Relaxed structures: InAs/AlAs0.75Sb0.25 on In0.75Al0.25As(001)

Each layer is strained to the substrate's lattice, and an alloy is one quasirandom cell.

A superlattice of the two layers (Al24As42In24Sb6), relaxed in r2SCAN:
96
Lattice="8.4584 0 0 0 8.4584 0 0 0 35.3929" pbc="T T T"
In 0.026 0.012 0.732
In 8.452 4.217 0.68
In 4.204 0.088 0.83
In 4.238 4.131 0.772
As 2.087 0.022 2.35
As 6.371 0.021 2.302
As 2.091 4.207 2.28
As 6.371 4.206 2.292
In 2.114 6.325 3.843
In 6.346 6.341 3.831
In 2.087 2.134 3.89
In 6.374 2.115 3.877
As 4.234 2.119 5.403
As 4.233 6.339 5.393
As 8.456 6.339 5.401
As 8.456 2.12 5.458
In 4.232 4.231 6.961
In 8.457 4.245 6.982
In 0.002 8.444 6.975
In 4.229 8.457 6.954
As 2.121 4.233 8.523
As 6.339 4.234 8.522
As 2.121 8.455 8.522
As 6.339 8.455 8.52
In 2.116 2.115 10.075
In 6.344 2.117 10.07
In 2.118 6.344 10.081
In 6.343 6.342 10.076
As 4.233 2.121 11.629
As 8.456 2.121 11.63
As 4.233 6.338 11.629
As 8.457 6.339 11.631
In 8.445 0 13.176
In 0.003 4.23 13.198
In 4.228 4.232 13.193
In 4.245 8.456 13.169
As 2.121 8.453 14.695
As 6.341 8.454 14.747
As 2.119 4.234 14.757
As 6.34 4.235 14.751
In 2.131 2.083 16.264
In 6.33 2.115 16.295
In 6.342 6.344 16.315
In 2.116 6.376 16.284
As 0.015 2.093 17.817
As 4.216 2.095 17.875
As 0.014 6.366 17.871
As 4.214 6.366 17.881
Al 0.089 4.203 19.11
Al 0 0.028 19.195
Al 4.231 0.002 19.238
Al 4.135 4.23 19.158
As 2.094 0.021 20.545
As 6.369 0.026 20.593
As 2.089 4.207 20.55
Sb 6.363 4.214 20.598
Al 2.022 6.35 21.847
Al 2.102 2.104 21.932
Al 6.464 6.452 22.007
Al 6.354 2.018 22.084
As 0.058 2.097 23.37
As 4.169 2.094 23.355
As 0.074 6.362 23.375
Sb 4.184 6.356 23.36
Al 0.127 0.008 24.741
Al 0.11 4.221 24.719
Al 4.097 0.1 24.814
Al 4.113 4.121 24.789
As 2.094 0.017 26.233
Sb 6.357 0.016 26.212
As 2.095 4.212 26.224
Sb 6.356 4.212 26.208
Al 2.096 2.101 27.594
Al 2.112 6.358 27.572
Al 6.356 2.116 27.788
Al 6.34 6.342 27.759
As 0.059 2.101 29.018
As 4.167 2.101 29.02
As 0.056 6.358 29.013
As 4.167 6.358 29.015
Al 0.123 4.216 30.314
Al 4.098 4.231 30.336
Al 0.038 0.015 30.379
Al 4.189 8.457 30.398
As 6.359 0.021 31.706
Sb 6.353 4.219 31.733
As 2.099 0.012 31.773
As 2.095 4.214 31.789
Al 2.022 6.352 33.092
Al 6.451 6.462 33.135
Al 6.342 2.009 33.204
Al 2.11 2.1 33.161
As 0.008 2.088 34.508
As 4.216 2.082 34.515
As 0.018 6.37 34.528
Sb 4.224 6.365 34.543
